Relaxed structures: Pna21 CdP2(100) on P-31m CaSb2O6(10-12)

2 cells of CdP2(100) on 1 of CaSb2O6(10-12), with [010] along [1-210]; the film is strained by +0.4% and −2.8% in the plane and +1.2% along its normal. The learned potential PET-MAD placed the film on the substrate, for up to three pairs of terminations. DFT then relaxed up to 6 Å on each side of the interface, with the rest of the substrate held and the rest of the film rigid, and the same atoms of each slab alone.

The interface (9 Ca, 16 Cd, 54 O, 32 P and 18 Sb atoms), relaxed in r2SCAN+rVV10:
129
Lattice="5.2529 0 0 0 10.3765 0 0 0 51.84" pbc="T T F"
O 0.465 4.649 6.6
O 4.795 1.276 6.767
Sb 0.31 2.856 7.37
O 3.603 6.506 7.376
Ca 5.187 9.666 7.791
O 0.934 7.487 7.927
O 1.991 2.406 7.978
Sb 5.198 5.731 8.214
O 4.58 3.854 8.75
O 3.241 9.002 8.787
Sb 2.6 7.085 8.966
O 1.619 5.382 9.265
O 0.94 0.024 9.692
Ca 2.639 3.29 9.891
O 4.266 6.444 9.875
O 3.605 1.064 10.254
Sb 2.615 9.729 10.547
O 1.91 7.878 10.691
O 0.698 2.525 11.086
Sb 5.244 0.677 11.315
O 4.281 9.319 11.567
O 3.606 4.025 11.889
Ca 5.237 7.164 11.963
O 1.66 0.017 12.183
O 0.966 5.055 12.457
Sb 0 3.338 12.76
O 4.559 1.484 12.988
O 3.32 6.522 13.262
Sb 2.626 4.668 13.49
O 1.66 2.952 13.793
O 0.966 7.99 14.067
Ca 2.626 0.809 14.219
O 4.287 4.005 14.371
O 3.593 9.044 14.645
Sb 2.626 7.327 14.948
O 1.933 5.473 15.175
O 0.694 0.135 15.449
Sb 0 8.657 15.677
O 4.287 6.94 15.98
O 3.593 1.602 16.254
Ca 0 4.798 16.406
O 1.66 7.994 16.558
O 0.966 2.656 16.832
Sb 0 0.939 17.135
O 4.559 9.462 17.363
O 3.32 4.123 17.637
Sb 2.626 2.269 17.864
O 1.66 0.552 18.168
O 0.966 5.591 18.441
Ca 2.626 8.787 18.593
O 4.287 1.606 18.745
O 3.593 6.645 19.019
Sb 2.626 4.928 19.323
O 1.933 3.074 19.55
O 0.694 8.112 19.824
Sb 0 6.258 20.052
O 4.287 4.541 20.355
O 3.594 9.619 20.577
Ca 5.249 2.434 20.762
O 1.658 5.599 20.937
O 0.933 0.29 21.189
Sb 5.239 8.921 21.469
O 4.544 7.08 21.732
O 3.296 1.767 21.999
Sb 2.61 10.273 22.168
O 1.655 8.566 22.478
O 0.916 3.186 22.873
O 4.249 9.59 23.051
Ca 2.652 6.52 23.19
O 3.539 4.272 23.514
Sb 2.596 2.532 23.695
O 1.977 0.656 23.904
O 0.718 5.628 24.358
Sb 5.21 3.855 24.495
O 4.229 2.129 24.763
Ca 0.027 10.341 24.911
O 3.654 7.21 25.134
O 1.551 2.997 25.351
O 1.033 8.442 25.356
Sb 0.1 6.831 25.937
O 4.466 4.519 26.268
Cd 2.603 8.284 26.903
Cd 2.014 2.517 27.475
P 4.374 9.949 27.648
P 3.843 4.3 27.734
P 3.155 6.21 28.669
P 0.464 8.701 28.81
P 3.152 0.813 28.943
P 0.234 3.534 28.933
P 4.63 7.181 29.976
P 4.589 1.944 30.114
Cd 1.142 0.123 30.449
Cd 1.262 5.449 30.353
Cd 3.831 2.811 32.304
Cd 3.831 7.999 32.304
P 2.014 4.622 32.682
P 2.014 9.81 32.682
P 0.501 3.601 33.838
P 0.501 8.789 33.838
P 2.935 1.011 33.903
P 2.935 6.199 33.903
P 1.437 2.028 35.063
P 1.437 7.216 35.063
Cd 4.869 0.233 35.428
Cd 4.869 5.421 35.428
Cd 2.241 2.826 37.334
Cd 2.241 8.014 37.334
P 4.059 4.624 37.698
P 4.059 9.812 37.698
P 3.13 1.008 38.927
P 0.305 3.603 38.856
P 3.13 6.196 38.927
P 0.305 8.791 38.856
P 4.647 2.026 40.081
P 4.647 7.214 40.081
Cd 1.209 0.21 40.454
Cd 1.209 5.399 40.454
Cd 3.813 2.821 42.32
Cd 3.813 8.009 42.32
P 2.01 4.611 42.704
P 2.01 9.799 42.704
P 0.527 3.522 43.849
P 0.527 8.711 43.849
P 2.853 1.054 43.923
P 2.853 6.243 43.923
Cd 4.992 0.425 45.019
Cd 4.992 5.614 45.019
P 1.569 2.172 45.264
P 1.569 7.361 45.264

The strained slab of Pna21 CdP2(100) alone (16 Cd and 32 P atoms), relaxed in r2SCAN+rVV10:
48
Lattice="5.2529 0 0 0 10.3765 0 0 0 32" pbc="T T F"
P 4.193 4.744 7.117
P 4.193 9.932 7.117
Cd 2.364 2.996 7.361
Cd 2.364 8.184 7.361
P 3.151 0.905 8.532
P 0.225 3.625 8.457
P 3.151 6.093 8.532
P 0.225 8.813 8.457
P 4.636 1.993 9.676
P 4.636 7.181 9.676
Cd 1.185 0.203 10.061
Cd 1.185 5.391 10.061
Cd 3.831 2.784 11.923
Cd 3.831 7.972 11.923
P 2.014 4.595 12.302
P 2.014 9.783 12.302
P 2.934 0.984 13.522
P 0.501 3.574 13.457
P 2.934 6.172 13.522
P 0.501 8.762 13.457
P 1.436 2.001 14.683
P 1.436 7.189 14.683
Cd 4.869 0.206 15.048
Cd 4.869 5.394 15.048
Cd 2.241 2.799 16.953
Cd 2.241 7.987 16.953
P 4.059 4.597 17.317
P 4.059 9.785 17.317
P 3.13 0.981 18.546
P 0.304 3.576 18.475
P 3.13 6.169 18.546
P 0.304 8.764 18.475
P 4.646 1.999 19.701
P 4.646 7.187 19.701
Cd 1.208 0.183 20.073
Cd 1.208 5.372 20.073
Cd 3.813 2.794 21.939
Cd 3.813 7.982 21.939
P 2.01 4.584 22.323
P 2.01 9.772 22.323
P 2.852 1.027 23.542
P 0.527 3.495 23.468
P 2.852 6.216 23.542
P 0.527 8.684 23.468
Cd 4.992 0.398 24.639
Cd 4.992 5.587 24.639
P 1.569 2.146 24.883
P 1.569 7.334 24.883
